Relaxed surfaces of Ce2CdN2Se2 (P42/nmc)

Miller indices refer to the conventional cell with roughly a = 4.0 Å, c = 18.9 Å. A slab's termination, or an adsorbate's site, needn't be the most stable one. Unless it was free, the lattice is the bulk crystal's, which may come from another functional.

A (001) slab (4 Cd, 8 Ce, 8 N and 8 Se atoms), relaxed in r2SCAN with the first 14 atoms held:
28
Lattice="5.5917 0 0 0 5.5917 0 0 0 34.283" pbc="T T F"
Se 1.398 0 13.575
Se 4.194 2.796 13.575
Cd 2.796 1.398 15.358
Cd 0 4.194 15.358
Se 4.194 0 17.142
Se 1.398 2.796 17.142
Ce 1.398 0 18.901
Ce 4.194 2.796 18.901
N 2.796 1.398 20.017
N 0 4.194 20.017
N 0 1.398 20.05
N 2.796 4.194 20.05
Ce 4.194 0 21.166
Ce 1.398 2.796 21.166
Se 4.194 0 8.01
Ce 1.398 0 9.567
Ce 4.194 2.796 9.567
N 0.023 1.421 10.674
N 2.779 1.415 10.695
N 0.017 4.177 10.695
N 2.773 4.171 10.674
Ce 4.194 0 11.773
Ce 1.398 2.796 11.854
Se 1.398 0 22.95
Se 4.194 2.796 22.95
Cd 0.275 1.673 24.712
Cd 2.52 3.918 24.712
Se 1.398 2.796 26.64

A (104) slab (8 Cd, 16 Ce, 16 N and 16 Se atoms), relaxed in r2SCAN:
56
Lattice="3.9539 0 0 0 24.4936 0 0 0 26.1682" pbc="T T F"
N 2.965 6.576 7.925
N 2.965 18.7 7.921
Se 2.965 22.1 8.093
Cd 2.965 0.12 8.227
Se 2.965 9.88 8.206
Ce 0.988 7.473 8.583
Ce 0.988 19.481 8.558
Se 0.988 1.845 8.652
Ce 2.965 4.542 8.685
Ce 2.965 16.547 8.725
Se 0.988 14.064 8.992
Cd 0.988 11.418 9.1
N 0.988 17.427 9.349
N 0.988 5.337 9.391
Cd 2.965 22.271 10.723
N 2.965 3.996 10.872
N 2.965 16.247 10.913
Se 2.965 7.415 11.24
Se 2.965 19.678 11.186
Ce 2.965 1.855 11.606
Ce 0.988 4.877 11.642
Ce 2.965 14.046 11.579
Ce 0.988 17.051 11.668
Se 0.988 11.445 11.899
Se 0.988 23.738 11.861
N 0.988 2.696 12.348
Cd 0.988 8.863 12.32
N 0.988 14.93 12.355
N 2.965 1.373 13.821
N 2.965 13.633 13.813
Cd 2.965 19.699 13.848
Se 2.965 4.824 14.307
Se 2.965 17.118 14.269
Ce 2.965 11.512 14.5
Ce 2.965 23.686 14.526
Ce 0.988 2.214 14.562
Ce 0.988 14.517 14.59
Se 0.988 21.148 14.929
Se 0.988 8.885 14.983
N 0.988 0.073 15.297
N 0.988 12.316 15.255
Cd 0.988 6.292 15.445
N 2.965 11.136 16.819
N 2.965 23.226 16.777
Cd 2.965 17.145 17.068
Se 2.965 14.498 17.176
Ce 0.988 12.016 17.444
Se 2.965 2.224 17.516
Ce 0.988 24.021 17.483
Ce 2.965 9.082 17.611
Ce 2.965 21.09 17.585
Cd 0.988 3.949 17.941
Se 0.988 18.683 17.962
Se 0.988 6.463 18.075
N 0.988 9.863 18.248
N 0.988 21.986 18.243

A (001) slab (2 Cd, 4 Ce, 4 N and 4 Se atoms), relaxed in r2SCAN with the first 6 atoms held:
14
Lattice="3.9539 0 0 0 3.9539 0 0 0 32.4996" pbc="T T F"
N 2.965 0.988 12.449
N 0.988 2.965 12.482
Ce 2.965 2.965 13.598
Se 0.988 0.988 15.358
Cd 0.988 2.965 17.142
Se 2.965 2.965 18.925
Cd 2.965 0.988 7.732
Se 2.965 2.965 9.545
Ce 0.988 0.988 11.347
Ce 0.988 0.988 20.725
N 2.965 0.988 21.818
N 0.988 2.965 21.797
Ce 2.965 2.965 23.029
Se 0.988 0.988 24.43

A (103) slab (8 Cd, 16 Ce, 16 N and 16 Se atoms), relaxed in r2SCAN:
56
Lattice="3.9539 0 0 0 22.1473 0 0 0 28.4797" pbc="T T F"
Ce 2.965 12.825 7.911
N 0.988 13.723 8.221
Se 2.965 6.438 8.329
N 2.965 3.153 8.495
Se 0.988 10.568 8.539
Ce 0.988 4.137 9.029
Cd 0.988 8.008 9.136
Ce 2.965 1.259 9.537
Cd 2.965 19.025 9.676
Se 0.988 20.771 9.85
Se 2.965 16.53 9.91
N 2.965 13.087 10.037
N 0.988 2.152 10.127
Ce 0.988 14.038 10.521
Ce 2.965 11.034 11.154
Se 2.965 4.48 11.679
N 0.988 12.056 11.716
N 2.965 1.041 11.778
Se 0.988 8.558 11.845
Ce 0.988 2.029 12.415
Cd 2.965 17.025 12.5
Cd 0.988 6.048 12.607
Ce 2.965 21.18 12.807
Se 2.965 14.511 13.262
N 2.965 11.026 13.407
Se 0.988 18.644 13.417
N 0.988 22.118 13.418
Ce 0.988 11.995 13.984
Ce 2.965 9.006 14.496
Se 2.965 2.356 15.063
N 0.988 9.974 15.073
N 2.965 21.03 15.062
Se 0.988 6.489 15.217
Ce 0.988 21.968 15.673
Cd 2.965 14.953 15.873
Cd 0.988 3.976 15.98
Ce 2.965 18.972 16.065
Se 2.965 12.442 16.635
N 0.988 19.959 16.702
N 2.965 8.945 16.763
Se 0.988 16.52 16.801
Ce 0.988 9.967 17.325
Ce 2.965 6.963 17.958
N 0.988 7.914 18.443
N 2.965 18.849 18.352
Se 2.965 0.23 18.63
Se 0.988 4.47 18.569
Cd 0.988 1.976 18.804
Ce 0.988 19.742 18.943
Cd 2.965 12.992 19.344
Ce 2.965 16.864 19.451
Se 2.965 10.433 19.941
N 0.988 17.847 19.985
Se 0.988 14.562 20.151
N 2.965 7.277 20.259
Ce 0.988 8.175 20.569

A (102) slab (6 Cd, 12 Ce, 12 N and 12 Se atoms), relaxed in r2SCAN:
42
Lattice="3.9539 0 0 0 20.3061 0 0 0 26.0734" pbc="T T F"
Se 2.965 11.268 7.533
Se 2.965 1.153 7.972
N 2.965 7.954 8.465
N 2.965 18.241 8.487
Cd 0.988 12.533 8.624
Ce 0.988 8.957 8.758
Ce 0.988 19.32 8.776
Ce 2.965 6.293 9.936
Ce 2.965 16.605 9.906
Cd 2.965 2.227 10.268
N 0.988 7.348 10.277
N 0.988 17.624 10.322
Se 0.988 14.164 10.599
Se 0.988 3.977 10.982
Se 2.965 10.049 11.256
Se 2.965 20.23 11.7
Cd 0.988 11.759 11.948
N 2.965 6.672 12.138
N 2.965 16.851 12.149
Ce 0.988 7.745 12.55
Ce 0.988 17.907 12.549
Ce 2.965 4.862 13.524
Ce 2.965 15.006 13.525
N 0.988 5.936 13.936
N 0.988 16.063 13.925
Cd 2.965 0.848 14.125
Se 0.988 12.683 14.373
Se 0.988 2.558 14.818
Se 2.965 8.63 15.091
Se 2.965 18.749 15.474
N 2.965 5.26 15.797
Cd 0.988 10.38 15.806
N 2.965 15.29 15.752
Ce 0.988 6.314 16.137
Ce 0.988 16.308 16.167
Ce 2.965 3.65 17.315
Ce 2.965 13.593 17.298
Cd 2.965 0.074 17.449
N 0.988 4.653 17.609
N 0.988 14.673 17.587
Se 0.988 11.454 18.101
Se 0.988 1.339 18.54

A (001) slab (8 Cd, 16 Ce, 16 N and 16 Se atoms), relaxed in r2SCAN:
56
Lattice="7.9078 0 0 0 7.9078 0 0 0 34.283" pbc="T T F"
Cd 4.879 0.043 8.224
Se 4.996 5.329 8.386
Cd 2.585 4.992 8.504
Se 0.243 4.838 9.079
Se 2.859 1.024 9.512
Se 6.847 0.938 9.633
Ce 0.876 2.833 11.281
Ce 4.871 2.778 11.276
Ce 0.866 6.87 11.293
Ce 4.876 6.867 11.344
N 4.864 4.833 12.31
N 2.885 2.869 12.385
N 6.828 2.865 12.433
N 0.901 4.841 12.394
N 2.88 6.818 12.397
N 0.896 0.893 12.478
N 4.857 0.902 12.503
N 6.833 6.819 12.461
Ce 2.877 4.834 13.502
Ce 6.833 4.831 13.537
Ce 2.868 0.896 13.573
Ce 6.841 0.9 13.61
Se 0.905 2.876 15.312
Se 4.854 2.881 15.319
Se 0.906 6.812 15.314
Se 4.855 6.808 15.317
Cd 2.875 2.876 17.099
Cd 6.838 2.876 17.102
Cd 2.875 6.814 17.097
Cd 6.84 6.815 17.099
Se 2.875 0.893 18.877
Se 6.843 0.895 18.875
Se 2.869 4.842 18.889
Se 6.847 4.843 18.892
Ce 4.853 2.857 20.626
Ce 4.849 6.83 20.589
Ce 0.914 2.866 20.696
Ce 0.918 6.823 20.661
N 4.857 0.885 21.721
N 4.847 4.846 21.697
N 6.838 6.823 21.738
N 0.907 0.89 21.803
N 2.88 2.874 21.813
N 6.839 2.869 21.802
N 2.884 6.818 21.766
N 0.916 4.854 21.889
Ce 2.916 0.866 22.918
Ce 6.787 0.856 22.906
Ce 2.971 4.861 22.922
Ce 6.79 4.865 22.854
Se 4.812 6.835 24.566
Se 4.72 2.849 24.689
Se 0.912 0.237 25.121
Cd 0.767 2.579 25.696
Se 0.422 4.989 25.811
Cd 5.707 4.867 25.973
